Relaxed structures from a DFT study of CH3C(CH2)CH3 adsorbed on Rh(111)

They can include metastable forms and reference structures, such as a clean host or a free molecule. Learned potentials proposed many of the starting structures, and made any amorphous part.

A slab (C4H8Rh64), relaxed in rev-vdW-DF2 with the first 32 atoms held:
76
Lattice="10.7803 0 0 -5.3901 9.336 0 0 0 22.5" pbc="T T F"
Rh 0 1.556 6
Rh 2.695 1.556 6
Rh 5.39 1.556 6
Rh 8.085 1.556 6
Rh -1.347 3.89 6
Rh 1.347 3.89 6
Rh 4.043 3.89 6
Rh 6.738 3.89 6
Rh -2.695 6.224 6
Rh 0 6.224 6
Rh 2.695 6.224 6
Rh 5.39 6.224 6
Rh -4.043 8.558 6
Rh -1.348 8.558 6
Rh 1.348 8.558 6
Rh 4.043 8.558 6
Rh 1.347 0.778 8.2
Rh 4.043 0.778 8.2
Rh 6.738 0.778 8.2
Rh 9.433 0.778 8.2
Rh 0 3.112 8.2
Rh 2.695 3.112 8.2
Rh 5.39 3.112 8.2
Rh 8.085 3.112 8.2
Rh -1.347 5.446 8.2
Rh 1.347 5.446 8.2
Rh 4.043 5.446 8.2
Rh 6.738 5.446 8.2
Rh -2.695 7.78 8.2
Rh 0 7.78 8.2
Rh 2.695 7.78 8.2
Rh 5.39 7.78 8.2
Rh 2.694 -0.001 10.363
Rh 5.388 0 10.361
Rh 10.775 0.002 10.361
Rh 1.34 2.343 10.365
Rh 4.038 2.337 10.362
Rh 6.734 2.34 10.363
Rh -1.349 2.355 10.384
Rh -2.696 4.673 10.364
Rh -0.004 4.678 10.367
Rh 2.688 4.675 10.36
Rh 5.387 4.672 10.361
Rh -4.029 6.997 10.382
Rh -1.348 7.003 10.369
Rh 1.317 6.989 10.405
Rh 4.032 7.005 10.365
Rh 2.686 9.335 10.364
Rh -0.003 1.55 12.53
Rh 2.687 1.561 12.529
Rh 5.384 1.565 12.526
Rh 8.079 1.556 12.531
Rh -1.358 3.86 12.549
Rh 1.365 3.879 12.521
Rh 4.037 3.894 12.526
Rh 6.704 3.881 12.525
Rh 2.706 6.231 12.531
Rh 5.379 6.228 12.531
Rh -4.058 8.573 12.531
Rh -1.358 8.594 12.519
Rh 1.35 8.577 12.527
Rh 4.038 8.563 12.53
Rh -2.738 6.246 12.56
Rh 0.012 6.239 12.691
C -1.287 5.511 14.356
H -1.344 4.42 14.603
H -2.26 6.01 14.603
C -0.095 6.198 14.819
H 1.084 4.368 15.004
H -1.08 8.142 14.985
H 1.976 5.87 15.38
C -0.262 7.561 15.449
H 0.664 8.155 15.373
C 0.997 5.371 15.459
H 0.775 5.234 16.536
H -0.499 7.446 16.525

A slab (C4H8Rh64), relaxed in rev-vdW-DF2 with the first 32 atoms held:
76
Lattice="10.7803 0 0 -5.3901 9.336 0 0 0 22.5" pbc="T T F"
Rh 0 1.556 6
Rh 2.695 1.556 6
Rh 5.39 1.556 6
Rh 8.085 1.556 6
Rh -1.347 3.89 6
Rh 1.347 3.89 6
Rh 4.043 3.89 6
Rh 6.738 3.89 6
Rh -2.695 6.224 6
Rh 0 6.224 6
Rh 2.695 6.224 6
Rh 5.39 6.224 6
Rh -4.043 8.558 6
Rh -1.348 8.558 6
Rh 1.348 8.558 6
Rh 4.043 8.558 6
Rh 1.347 0.778 8.2
Rh 4.043 0.778 8.2
Rh 6.738 0.778 8.2
Rh 9.433 0.778 8.2
Rh 0 3.112 8.2
Rh 2.695 3.112 8.2
Rh 5.39 3.112 8.2
Rh 8.085 3.112 8.2
Rh -1.347 5.446 8.2
Rh 1.347 5.446 8.2
Rh 4.043 5.446 8.2
Rh 6.738 5.446 8.2
Rh -2.695 7.78 8.2
Rh 0 7.78 8.2
Rh 2.695 7.78 8.2
Rh 5.39 7.78 8.2
Rh 2.694 0.008 10.362
Rh 5.383 0.009 10.366
Rh 8.08 0.004 10.363
Rh 10.775 0.003 10.362
Rh 1.347 2.337 10.362
Rh 6.728 2.34 10.363
Rh 9.427 2.337 10.363
Rh 4.039 2.36 10.392
Rh 0.005 4.667 10.368
Rh 2.693 4.669 10.372
Rh 5.365 4.658 10.393
Rh 8.074 4.67 10.366
Rh -1.351 7.004 10.358
Rh 1.351 6.999 10.367
Rh 4.04 7.001 10.362
Rh 6.73 6.999 10.362
Rh 2.678 1.543 12.518
Rh 5.396 1.547 12.527
Rh -0.012 1.555 12.529
Rh 8.083 1.557 12.531
Rh -1.352 3.893 12.528
Rh 1.323 3.89 12.528
Rh 6.749 3.89 12.527
Rh -2.697 6.231 12.525
Rh -0.017 6.234 12.529
Rh 2.683 6.245 12.528
Rh 5.393 6.245 12.518
Rh -4.048 8.561 12.532
Rh -1.355 8.556 12.525
Rh 1.343 8.56 12.528
Rh 4.038 8.569 12.529
Rh 4.037 3.893 12.798
C 3.113 4.431 14.69
H 2.155 3.925 14.877
H 3.083 5.514 14.877
C 4.324 3.725 14.952
H 5.134 1.712 15.135
H 3.347 1.779 15.115
H 6.474 4.012 15.141
H 5.535 5.534 15.12
C 4.255 2.302 15.455
C 5.526 4.485 15.459
H 4.257 2.306 16.562
H 5.521 4.481 16.567

A slab (C4H8Rh64), relaxed in rev-vdW-DF2 with the first 32 atoms held:
76
Lattice="10.7803 0 0 -5.3901 9.336 0 0 0 22.5" pbc="T T F"
Rh 0 1.556 6
Rh 2.695 1.556 6
Rh 5.39 1.556 6
Rh 8.085 1.556 6
Rh -1.347 3.89 6
Rh 1.347 3.89 6
Rh 4.043 3.89 6
Rh 6.738 3.89 6
Rh -2.695 6.224 6
Rh 0 6.224 6
Rh 2.695 6.224 6
Rh 5.39 6.224 6
Rh -4.043 8.558 6
Rh -1.348 8.558 6
Rh 1.348 8.558 6
Rh 4.043 8.558 6
Rh 1.347 0.778 8.2
Rh 4.043 0.778 8.2
Rh 6.738 0.778 8.2
Rh 9.433 0.778 8.2
Rh 0 3.112 8.2
Rh 2.695 3.112 8.2
Rh 5.39 3.112 8.2
Rh 8.085 3.112 8.2
Rh -1.347 5.446 8.2
Rh 1.347 5.446 8.2
Rh 4.043 5.446 8.2
Rh 6.738 5.446 8.2
Rh -2.695 7.78 8.2
Rh 0 7.78 8.2
Rh 2.695 7.78 8.2
Rh 5.39 7.78 8.2
Rh 2.689 0.006 10.362
Rh 5.388 0.005 10.361
Rh 8.08 0.01 10.37
Rh 10.773 0.007 10.36
Rh 1.335 2.339 10.362
Rh 4.046 2.338 10.361
Rh 6.751 2.327 10.393
Rh 9.407 2.326 10.393
Rh -0.01 4.667 10.365
Rh 2.69 4.673 10.358
Rh 5.389 4.667 10.365
Rh 8.081 4.666 10.364
Rh -1.354 7.006 10.363
Rh 1.344 7.015 10.369
Rh 4.036 7.016 10.37
Rh 6.732 7.006 10.363
Rh 0.017 1.564 12.522
Rh 2.686 1.564 12.528
Rh 5.356 1.565 12.523
Rh -1.353 3.912 12.525
Rh 1.344 3.899 12.525
Rh 4.028 3.9 12.526
Rh 6.724 3.913 12.528
Rh -2.703 6.237 12.53
Rh -0.007 6.233 12.531
Rh 2.688 6.22 12.527
Rh 5.381 6.234 12.529
Rh -4.044 8.562 12.53
Rh -1.363 8.562 12.529
Rh 1.327 8.556 12.524
Rh 4.048 8.553 12.531
Rh 8.077 1.561 12.788
C 8.099 0.468 14.668
C 8.071 1.867 14.945
H 1.799 9.213 14.853
H 3.639 9.246 14.855
H -0.54 2.04 15.114
H 5.896 1.957 15.108
H -1.411 3.602 15.147
H 6.707 3.551 15.155
C -1.459 2.542 15.458
C 6.795 2.491 15.458
H 6.798 2.472 16.565
H 9.315 2.532 16.565
